Relaxed structures: Pm-3m NiAl(110) on Fm-3m ScSb(100)

3 cells of NiAl(110) on 2 of ScSb(100), with [1-10] along [011]; the film is strained by +2.8% and −3.1% in the plane and +0.9% along its normal. The learned potential PET-MAD placed the film on the substrate, for up to three pairs of terminations. DFT then relaxed up to 6 Å on each side of the interface, with the rest of the substrate held and the rest of the film rigid, and the same atoms of each slab alone.

The interface (18 Al, 18 Ni, 8 Sb and 8 Sc atoms), relaxed in r2SCAN+rVV10:
52
Lattice="4.152 0 0 0 8.3039 0 0 0 35.84" pbc="T T F"
Sb 4.152 0.005 7.094
Sb 4.152 4.157 7.094
Sc 2.073 2.085 7.392
Sc 2.073 6.237 7.392
Sc 0.001 0.003 10.129
Sc 0.001 4.155 10.129
Sb 2.076 2.079 10.22
Sb 2.076 6.231 10.22
Sc 2.086 2.08 13.129
Sb 0.002 4.163 13.067
Sc 2.079 6.232 13.132
Sb 0.001 8.3 13.067
Sc 4.126 0.021 15.934
Sc 4.127 4.14 15.934
Sb 2.028 2.08 16.093
Sb 2.15 6.232 16.183
Ni 2.989 2.071 18.474
Ni 2.939 4.846 18.461
Ni 2.939 7.601 18.462
Al 0.895 0.686 18.632
Al 0.894 3.456 18.631
Al 0.822 6.223 18.583
Al 3.044 0.687 20.539
Al 3.045 3.456 20.538
Al 3.054 6.223 20.538
Ni 0.977 2.072 20.597
Ni 1.014 4.859 20.615
Ni 1.013 7.587 20.614
Al 0.988 0.691 22.624
Ni 3.062 2.071 22.599
Al 0.989 3.451 22.624
Ni 3.078 4.846 22.6
Al 0.993 6.223 22.639
Ni 3.078 7.6 22.6
Al 3.03 0.687 24.653
Ni 0.954 2.071 24.663
Al 3.03 3.455 24.653
Ni 0.954 4.839 24.663
Al 3.03 6.223 24.653
Ni 0.954 7.607 24.663
Al 0.959 0.687 26.707
Ni 3.035 2.071 26.655
Al 0.959 3.455 26.707
Ni 3.035 4.839 26.655
Al 0.959 6.223 26.707
Ni 3.035 7.607 26.655
Ni 0.959 2.071 28.66
Ni 0.959 4.839 28.66
Ni 0.959 7.607 28.66
Al 3.035 0.688 28.784
Al 3.035 3.456 28.784
Al 3.035 6.224 28.784

The strained slab of Pm-3m NiAl(110) alone (18 Al and 18 Ni atoms), relaxed in r2SCAN+rVV10:
36
Lattice="4.152 0 0 0 8.3039 0 0 0 24" pbc="T T F"
Al 0.997 0.681 6.816
Al 0.997 3.449 6.816
Al 0.997 6.217 6.816
Ni 3.074 2.065 7.001
Ni 3.074 4.833 7.001
Ni 3.074 7.601 7.001
Al 3.074 0.681 8.942
Ni 0.998 2.065 8.936
Al 3.074 3.449 8.942
Ni 0.998 4.833 8.936
Al 3.074 6.217 8.942
Ni 0.998 7.601 8.936
Al 0.997 0.681 10.98
Ni 3.073 2.065 10.97
Al 0.997 3.449 10.98
Ni 3.073 4.833 10.97
Al 0.997 6.217 10.98
Ni 3.073 7.601 10.97
Al 3.072 0.681 13.014
Ni 0.996 2.065 13.024
Al 3.072 3.449 13.014
Ni 0.996 4.832 13.024
Al 3.072 6.217 13.014
Ni 0.996 7.601 13.024
Ni 3.077 2.064 15.016
Ni 3.077 4.832 15.016
Ni 3.077 7.6 15.016
Al 1.001 0.681 15.068
Al 1.001 3.449 15.068
Al 1.001 6.217 15.068
Ni 1.001 2.065 17.022
Ni 1.001 4.833 17.022
Ni 1.001 7.601 17.022
Al 3.077 0.682 17.146
Al 3.077 3.45 17.146
Al 3.077 6.218 17.146
